Relaxed structures: amorphous Zn28Ga26In26Ge20 oxide

A learned potential made each cell by melting and quenching, and DFT then relaxed it at 0 K.

A cell of the glass, with its volume free (Ga11Ge8In11O61Zn12), relaxed in r2SCAN+rVV10:
103
Lattice="10.871 0 0 0 10.871 0 0 0 10.871" pbc="T T T"
O 9.889 1.355 0.037
O 5.498 6.703 0.034
O 10.568 5.764 0.199
Ga 1.346 5.004 0.433
O 8.294 7.744 0.354
O 7.828 5.106 0.718
O 1.805 3.219 0.763
In 3.689 7.491 0.804
Ge 1.013 9.413 0.773
O 2.338 10.619 0.774
Zn 6.342 3.572 0.879
Ge 6.995 6.657 0.883
Ge 5.446 10.467 1.158
O 1.69 7.899 1.394
O 7.187 10.466 1.465
Ga 9.266 1.958 1.625
O 7.468 2.339 1.735
Ga 9.476 5.239 1.689
O 4.721 9.027 1.822
O 10.49 9.806 1.776
O 10.215 3.55 1.874
In 8.584 8.994 1.933
O 4.895 0.904 2.223
O 1.49 5.106 2.411
O 0.87 1.4 2.492
Ge 1.098 3.226 2.522
O 5.429 4.244 2.512
O 7.004 7.299 2.565
In 2.874 0.878 2.757
O 9.878 6.751 2.775
O 3.716 6.78 2.929
In 6.87 0.937 3.242
In 1.253 7.075 3.244
Zn 3.658 4.841 3.289
O 9.156 1.109 3.356
O 2.773 2.982 3.377
O 8.168 4.865 3.429
In 5.228 8.072 3.74
O 1.639 9.275 3.74
Zn 10.745 10.209 3.703
Ge 6.622 4.103 3.796
Ga 8.434 6.68 3.996
O 9.039 9.002 4.009
O 6.395 9.953 4.154
O 0.247 3.272 4.287
O 6.735 2.505 4.541
Ge 10.119 1.826 4.705
O 3.283 0.357 4.806
O 5.968 5.032 5.139
O 6.948 7.65 5.085
Zn 2.012 3.195 5.231
Ge 7.738 9.356 5.225
Ge 2.553 9.651 5.184
O 0.157 0.457 5.276
O 3.115 4.883 5.316
O 0.914 7.047 5.275
O 3.931 8.548 5.4
O 8.993 6.08 5.746
O 9.201 2.682 5.929
O 7.975 0.085 6.023
Zn 9.951 4.461 6.039
Zn 7.108 6.102 6.34
Ga 1.958 6.009 6.368
Zn 10.298 7.472 6.506
Zn 3.881 1.15 6.573
In 7.281 2.109 6.645
In 4.61 4.379 6.718
O 0.87 4.516 6.724
O 8.737 8.683 6.692
O 2.019 1.996 6.792
O 1.803 9.676 6.785
O 5.26 2.41 6.875
Ga 1.101 0.427 7.405
O 3.07 6.777 7.594
In 4.147 8.524 7.572
Ga 8.845 10.426 7.74
O 5.883 5.681 7.756
O 10.248 0.702 7.916
O 6.132 8.94 7.884
O 4.152 10.662 7.941
Ga 1.602 3.402 8.054
O 8.109 3.614 8.123
O 0.232 6.949 8.153
O 3.275 4.032 8.322
Ga 7.61 8.062 8.322
O 7.616 0.908 8.46
Zn 5.983 10.832 8.682
O 8.157 6.414 8.863
Ga 7.071 4.876 8.981
In 9.333 2.232 9.107
Zn 1.857 7.459 9.083
O 1.841 0.7 9.174
O 8.746 9.219 9.17
O 0.327 3.208 9.294
O 3.377 8.632 9.706
Ga 3.223 10.514 9.744
Zn 4.162 4.934 9.765
In 9.915 7.374 9.823
O 5.802 4.011 10.015
O 0.554 8.869 10.061
O 4.996 0.02 10.406
O 2.698 5.959 10.493
Zn 0.975 1.738 10.617

A cell of the glass, with its volume free (Ga10Ge8In10O57Zn11), relaxed in r2SCAN+rVV10:
96
Lattice="10.6054 0 0 0 10.6054 0 0 0 10.6054" pbc="T T T"
O 3.485 3.437 0.231
O 0.34 2.332 0.348
In 3.343 10.162 0.343
O 7.715 6.503 0.416
O 4.968 1.035 0.485
Ge 8.809 10.229 0.564
O 1.211 5.038 0.727
Ge 1.451 6.825 0.875
O 7.249 9.462 0.93
O 10.243 6.962 1.034
O 8.515 3.779 1.137
O 3.699 6.126 1.15
Zn 6.629 1.201 1.317
O 5.916 4.326 1.438
O 1.857 0.074 1.649
Ge 4.135 4.482 1.557
Ge 0.538 1.218 1.686
Zn 9.97 4.981 1.762
O 9.742 0.142 1.948
O 4.204 9.382 2.062
Ga 7.621 6.827 2.292
Zn 6.065 9.319 2.411
O 1.782 7.508 2.484
Ga 7.147 3.727 2.82
In 3.892 7.492 2.794
O 7.204 1.874 2.947
O 3.391 3.872 2.994
O 6.012 7.364 2.968
O 1.056 1.873 3.216
O 8.118 5.293 3.214
O 8.653 8.119 3.162
O 0.186 5.539 3.492
Zn 2.239 0.119 3.594
In 0.047 7.694 3.653
Zn 2.019 5.035 3.939
O 6.255 9.995 4.202
O 5.998 3.844 4.292
O 3.568 6.25 4.441
O 0.823 9.581 4.366
O 3.8 0.936 4.48
Zn 4.196 2.88 4.532
O 9.325 2.924 4.593
Zn 9.363 4.872 4.689
Zn 7.843 1.704 4.79
Ga 0.451 2.469 4.847
O 3.535 8.798 4.76
In 7.757 8.688 4.989
Ge 4.697 10.145 5.049
O 1.759 3.641 5.294
In 5.418 5.509 5.351
O 8.692 10.585 5.58
O 9.789 8.161 5.694
Ge 10.443 9.987 5.796
O 0.724 1.038 6.012
O 1.506 6.454 5.993
O 6.709 7.22 5.972
Ge 2.975 7.499 5.963
O 4.306 3.835 6.291
O 9.632 4.941 6.557
O 5.286 9.942 6.627
O 7.454 2.304 6.801
O 4.248 6.613 6.844
In 2.479 4.643 6.973
O 6.86 4.921 7.146
Zn 10.285 6.694 7.062
Zn 5.715 3.142 7.431
O 2.553 8.512 7.425
Ga 8.526 3.809 7.483
Ge 6.937 6.619 7.646
O 10.321 10.027 7.611
In 8.372 0.567 7.746
In 0.998 1.377 8.115
O 4.567 1.65 8.315
O 8.409 7.286 8.26
Ga 5.184 10.534 8.316
O 9.618 2.119 8.394
O 1.648 3.274 8.406
O 6.967 10.106 8.688
O 2.865 5.485 8.871
O 0.234 6.935 8.919
In 3.787 7.319 8.865
In 0.987 8.876 8.879
O 5.886 6.941 9.036
O 8.698 4.348 9.294
O 1.92 0.075 9.39
O 6.132 3.587 9.46
O 4.587 9.231 9.521
Ga 2.035 4.217 9.916
Zn 6.533 8.593 9.888
Ga 4.802 2.45 9.963
Ga 9.293 7.17 9.97
O 9.592 9.133 10.084
Ga 9.256 2.748 10.232
O 2.278 7.999 10.427
Ga 7.219 4.689 10.52
O 8.181 1.19 10.557

A cell of the glass, with its volume free (Ga11Ge8In11O60Zn11), relaxed in r2SCAN+rVV10:
101
Lattice="10.8494 0 0 0 10.8494 0 0 0 10.8494" pbc="T T T"
O 7.746 2.205 0.139
Zn 7.612 9.52 0.184
O 2.768 3.464 0.337
Zn 1.541 0.557 0.55
In 9.41 1.044 0.62
In 6.627 6.383 0.71
O 3.333 8.563 0.655
O 0.278 9.93 0.806
In 4.239 10.345 0.817
O 4.62 1.618 0.977
O 0.257 5.079 1.208
Zn 0.67 3.158 1.341
O 7.799 4.683 1.364
O 4.833 5.567 1.412
O 7.129 8.173 1.474
Ga 3.586 6.961 1.589
O 8.072 10.765 1.635
In 6.538 1.322 1.694
Ga 3.368 2.581 1.896
O 1.753 1.636 2.13
O 9.832 2.548 2.202
O 10.522 7.723 2.367
Ge 0.297 9.369 2.508
O 5.42 10.467 2.519
Ge 0.428 6.143 2.641
O 2.163 6.383 2.856
Ga 6.102 8.796 2.911
O 4.618 7.722 2.979
O 6.459 2.735 3.215
In 8.35 3.874 3.22
O 1.897 9.461 3.217
O 10.189 10.505 3.437
O 3.844 3.089 3.585
Zn 10.565 1.626 3.754
O 10.345 5.3 3.847
Zn 2.937 7.822 4.008
Ge 5.293 2.219 4.528
O 7.599 5.464 4.466
O 6.991 9.02 4.533
Zn 8.737 9.798 4.508
O 9.092 2.587 4.798
In 2.418 10.794 4.784
O 1.262 1.673 4.893
Zn 3.37 4.393 4.897
O 4.261 0.833 5.055
O 6.657 1.06 5.161
O 4.042 6.115 5.292
In 9.225 6.409 5.264
O 9.942 8.357 5.285
O 3.632 9.098 5.326
Zn 5.93 5.591 5.44
O 5.19 3.524 5.746
In 5.508 9.941 5.802
Ge 8.133 1.638 5.924
O 1.613 7.474 5.863
O 9.014 0.118 6.193
O 1.975 4.138 6.333
Ga 1.164 2.395 6.527
Ga 3.562 7.513 6.465
Ge 0.457 8.64 6.451
O 1.282 10.219 6.58
O 5.311 7.974 6.954
O 9.525 5.851 7.249
O 7.667 2.634 7.294
O 10.399 2.727 7.314
O 6.513 5.412 7.33
Zn 8.912 4.076 7.497
O 6.62 10.59 7.541
In 5.779 3.479 7.824
Ge 2.364 4.956 7.842
O 10.265 8.604 7.899
In 8.515 9.829 7.888
O 3.996 10.141 7.878
O 2.843 6.627 8.008
O 1.85 1.681 8.135
Ga 6.155 6.982 8.257
Ga 2.262 10.657 8.326
O 3.72 4.058 8.525
O 7.725 7.997 8.532
Ge 5.352 0.052 8.717
O 4.982 1.744 8.705
Ga 9.067 6.729 8.829
O 1.03 4.597 9.016
Ga 0.045 2.888 9.065
O 1.66 9.094 9.152
O 9.311 3.815 9.518
Zn 3.306 2.23 9.644
Zn 3.213 7.863 9.671
O 5.132 6.869 9.798
O 6.128 3.972 9.906
Ga 10.82 8.999 9.866
O 9.219 10.115 9.876
O 7.893 5.831 9.964
O 10.466 7.146 10.063
O 2.926 0.353 10.15
O 5.879 10.225 10.256
In 4.239 4.882 10.418
Ge 7.827 3.971 10.538
Ga 0.842 5.82 10.459
O 0.249 1.88 10.572
O 2.562 6.272 10.784

A cell of the glass, with its volume free (Ga10Ge8In10O57Zn11), relaxed in r2SCAN+rVV10:
96
Lattice="10.7006 0 0 0 10.7006 0 0 0 10.7006" pbc="T T T"
O 6.023 2.55 0.311
O 5.119 7.208 0.292
O 2.173 0.132 0.402
Ga 3.968 0.898 0.362
Zn 9.762 6.683 0.682
In 3.97 5.33 0.801
O 8.847 0.047 0.946
O 2.723 3.677 0.87
O 8.325 3.974 1.039
Zn 1.678 8.848 0.999
O 0.308 2.293 1.248
O 10.678 5.044 1.219
Ge 4.887 8.738 1.185
Zn 8.009 9.11 1.384
Ge 6.703 3.572 1.558
O 5.593 4.856 2
O 2.695 6.451 1.961
O 3.385 8.897 2.02
O 3.973 1.307 2.137
Ga 9.842 3.647 2.299
O 8.878 7.525 2.318
O 6.218 9.076 2.313
In 10.293 0.508 2.412
In 2.203 2.491 2.496
Ga 1.204 5.571 2.48
O 0.622 9.29 2.59
O 6.653 2.599 3.035
O 9.424 2.125 3.313
O 1.048 4.003 3.447
Ge 10.036 8.335 3.388
Ga 4.976 1.987 3.53
O 0.575 6.892 3.657
O 9.119 9.91 3.73
O 1.367 0.986 3.753
O 8.99 4.613 3.783
In 2.718 7.803 3.787
O 3.774 3.306 4.065
O 6.088 6.745 4.054
Ga 5.919 8.56 4.089
In 4.892 5.076 4.601
In 8.017 6.171 4.58
In 8.091 2.862 4.65
O 3.012 5.91 4.749
O 4.249 9.026 4.689
O 5.503 0.999 4.934
O 9.413 7.763 5.069
In 1.829 4.234 5.375
O 6.773 4.374 5.444
O 1.656 8.392 5.447
Ge 1.154 1.013 5.478
O 6.919 9.067 5.559
Ga 0.347 7.126 5.725
Ga 4.326 10.539 5.725
In 8.855 10.217 5.779
O 8.157 1.435 6.139
O 0.622 2.586 6.076
O 2.775 0.771 6.211
O 0.176 10.527 6.309
O 0.409 5.438 6.472
O 7.592 6.527 6.735
Zn 6.369 1.449 6.84
O 4.9 5.746 6.914
O 3.085 3.763 7.037
Ge 7.079 8.183 7.1
Zn 1.563 9.154 7.145
Ga 6.561 4.946 7.307
O 5.24 10.632 7.317
O 0.241 7.695 7.64
O 8.401 9.206 7.658
Zn 3.055 1.977 7.801
O 6.153 3.128 7.789
Zn 10.63 2.705 7.908
Ge 3.572 5.206 7.936
Ge 0.573 5.921 8.29
O 2.372 6.398 8.354
O 5.872 8.067 8.393
O 2.554 9.754 8.626
O 0.858 4.243 8.827
Zn 4.582 9.651 8.774
O 1.438 1.762 8.869
O 9.145 2.657 9.112
O 6.952 5.285 9.198
In 9.705 8.469 9.198
O 9.729 6.071 9.26
O 4.154 1.666 9.391
Ga 5.357 3.094 9.42
O 10.445 10.445 9.352
Ge 1.432 0.142 9.501
O 4.297 4.674 9.483
Zn 8.697 4.415 9.741
Ga 6.581 6.992 9.803
Zn 9.192 1.182 10.225
Zn 1.079 3.494 10.548
O 8.029 7.909 10.467
O 0.412 7.924 10.678
O 4.963 10.015 10.669

A cell of the glass, with its volume free (Ga10Ge8In10O57Zn11), relaxed in r2SCAN+rVV10:
96
Lattice="10.7111 0 0 0 10.7111 0 0 0 10.7111" pbc="T T T"
O 9.216 4.274 0.05
O 0.03 9.542 0.068
In 1.916 3.654 0.175
O 6.294 4.274 0.271
Ga 7.842 3.059 0.401
O 9.905 6.991 0.393
Ge 1.987 9.384 0.364
O 5.132 7.759 0.456
O 3.211 5.386 0.688
O 9.012 1.511 0.832
O 3.637 9.99 1.047
Ge 9.889 5.419 1.165
O 1.307 2.044 1.373
In 9.157 8.834 1.416
O 0.822 4.936 1.465
In 5.643 1.138 1.651
In 4.838 4.622 1.675
O 2.001 8.15 1.734
Ge 4.759 8.851 1.817
O 4.242 2.576 1.948
O 7.249 2.608 2.216
Zn 2.195 6.044 2.365
O 5.883 10.033 2.486
O 0.961 10.39 2.481
O 9.022 5.418 2.681
Ga 8.653 1.318 2.751
O 8.564 10.214 2.796
Ge 1.063 1.361 2.972
O 6.116 5.503 3.031
O 10.292 8.133 3.045
Zn 7.572 4.263 3.225
O 4.551 7.768 3.24
Ge 1.235 8.687 3.289
O 3.306 4.587 3.405
O 10.217 2.017 3.587
O 7.461 7.988 3.61
Ga 3.657 2.787 3.679
Zn 9.192 6.895 3.924
Ge 6.023 7.026 3.905
O 1.834 7.014 4.017
O 2.225 1.768 4.204
O 7.635 1.073 4.428
Ga 7.526 9.846 4.389
O 1.875 9.405 4.784
O 5.001 2.348 4.86
Zn 10.044 3.263 5.118
O 8.037 4.118 5.095
Zn 2.511 4.954 5.138
O 0.63 4.58 5.506
O 6.284 6.57 5.592
O 5.991 9.741 5.573
Ga 2.514 7.805 5.658
In 7.014 2.408 5.804
O 9.251 6.794 5.798
O 8.849 9.68 5.783
O 3.708 6.392 5.996
Ga 7.864 5.569 6.356
Ga 4.139 2.262 6.503
Zn 2.057 10.486 6.474
O 9.248 2.244 6.634
O 3.257 3.823 6.55
Ga 10.092 8.49 6.569
O 0.963 7.412 6.69
Ga 9.464 0.426 6.823
Ga 0.063 5.739 6.796
O 3.46 9.005 6.81
Ge 5.173 9.297 7.014
Ge 5.085 6.224 7.118
O 0.295 10.173 7.085
O 3.223 0.965 7.34
O 6.37 4.981 7.412
O 5.773 2.219 7.493
O 9.202 5.046 7.567
O 5.718 7.763 7.861
Zn 2.627 4.438 8.207
O 9.6 7.926 8.286
O 8.707 0.361 8.527
O 5.457 10.185 8.547
In 9.558 3.373 8.627
O 0.979 5.361 8.556
O 4.246 5.639 8.654
Zn 6.911 0.945 8.902
In 5.635 3.784 9.08
O 7.653 2.807 9.255
Zn 8.975 9.372 9.277
In 3.796 0.927 9.358
In 0.457 7.216 9.394
O 0.57 2.654 9.451
O 3.501 3.101 9.514
Zn 6.148 8.608 9.722
O 2.281 8.08 9.84
O 2.019 0.154 10.033
Zn 3.719 6.798 10.142
O 5.61 1.374 10.334
In 0.085 0.983 10.587
O 7.712 9.104 10.656

A cell of the glass, with its volume free (Ga11Ge8In11O61Zn12), relaxed in r2SCAN+rVV10:
103
Lattice="10.8748 0 0 0 10.8748 0 0 0 10.8748" pbc="T T T"
O 1.299 2.217 0.083
O 5.075 7.018 0.523
O 2.79 9.272 0.462
O 10.207 4.335 0.657
Ge 5.632 0.845 0.759
Zn 8.606 1.615 0.889
O 8.706 7.917 1.002
Zn 6.876 6.499 1.111
O 0.345 7.294 1.214
O 5.535 2.562 1.34
Zn 2.338 7.401 1.264
In 4.788 8.86 1.326
Zn 7.601 9.43 1.343
O 0.71 0.047 1.6
Ga 0.46 5.408 1.593
O 4.372 0.078 1.833
O 7.291 0.412 1.766
O 2.286 5.386 1.797
Ga 2.53 10.349 2.069
O 9.701 2.249 2.29
O 7.29 5.151 2.475
O 6.42 8.195 2.532
O 3.099 8.587 2.736
O 2.472 2.899 2.782
In 9.742 7.546 2.876
Ga 0.104 1.137 3.047
Ga 5.415 2.839 3.149
In 8.892 3.98 3.057
O 4.63 4.579 3.214
O 10.35 5.562 3.169
Ge 2.839 4.554 3.422
O 2.076 0.236 3.726
Zn 7.641 0.598 3.738
O 8.673 9.158 3.672
O 7.165 2.54 3.791
In 6.161 5.672 4.137
O 4.429 1.722 4.213
O 9.601 0.457 4.307
O 2.494 6.09 4.31
Zn 3.631 7.696 4.253
Ga 6.923 8.597 4.324
Ge 2.598 1.948 4.403
O 0.158 8.444 4.445
O 0.671 2.145 4.536
O 7.963 6.846 4.621
O 6.386 10.308 4.694
O 2.764 3.64 5.144
O 5.395 7.479 5.052
Ge 9.845 9.677 5.096
O 8.925 4.276 5.175
Zn 1.955 10.052 5.432
Zn 5.081 0.533 5.572
In 1.145 6.898 5.642
Zn 7.506 2.938 5.702
O 6.063 4.296 5.725
Ge 8.823 5.889 5.846
O 2.719 8.338 5.944
Ga 10.501 1.531 5.994
O 2.92 0.819 6.071
O 0.178 10.531 6.216
O 8.722 9.027 6.32
O 10.268 6.471 6.545
O 8.761 1.811 6.607
Zn 2.001 3.871 6.88
In 4.62 7.934 7.029
O 5.801 0.948 7.272
O 0.699 2.379 7.283
O 7.787 5.883 7.303
Ga 6.124 5.012 7.401
O 1.839 5.739 7.353
Ga 2.149 1.307 7.692
O 6.424 8.757 7.744
O 4.81 6.115 7.973
Ge 8.14 9.102 7.983
Zn 5.013 2.423 8.096
O 3.183 2.804 8.201
O 3.908 9.393 8.292
O 6.563 3.535 8.432
In 8.399 1.895 8.63
In 5.665 10.46 8.841
O 7.998 10.659 8.788
O 9.64 3.737 8.952
Ge 1.386 5.908 9.031
In 8.807 5.681 9.125
O 1.847 0.324 9.173
O 8.701 7.929 9.165
In 2.215 9.148 9.386
O 10.702 6.528 9.508
O 1.453 4.317 9.744
O 2.526 7.007 9.8
Zn 4.433 6.149 9.886
O 0.183 9.477 10.031
O 4.693 1.268 10.076
O 9.945 1.534 10.227
Ge 10.831 3.273 10.245
O 4.589 4.268 10.327
O 7.295 2.091 10.446
In 3.158 2.848 10.409
Ga 6.347 3.706 10.469
O 7.315 5.294 10.482
Ga 0.552 0.411 10.595
Ga 10.089 8.032 10.575
O 6.068 10.021 10.871
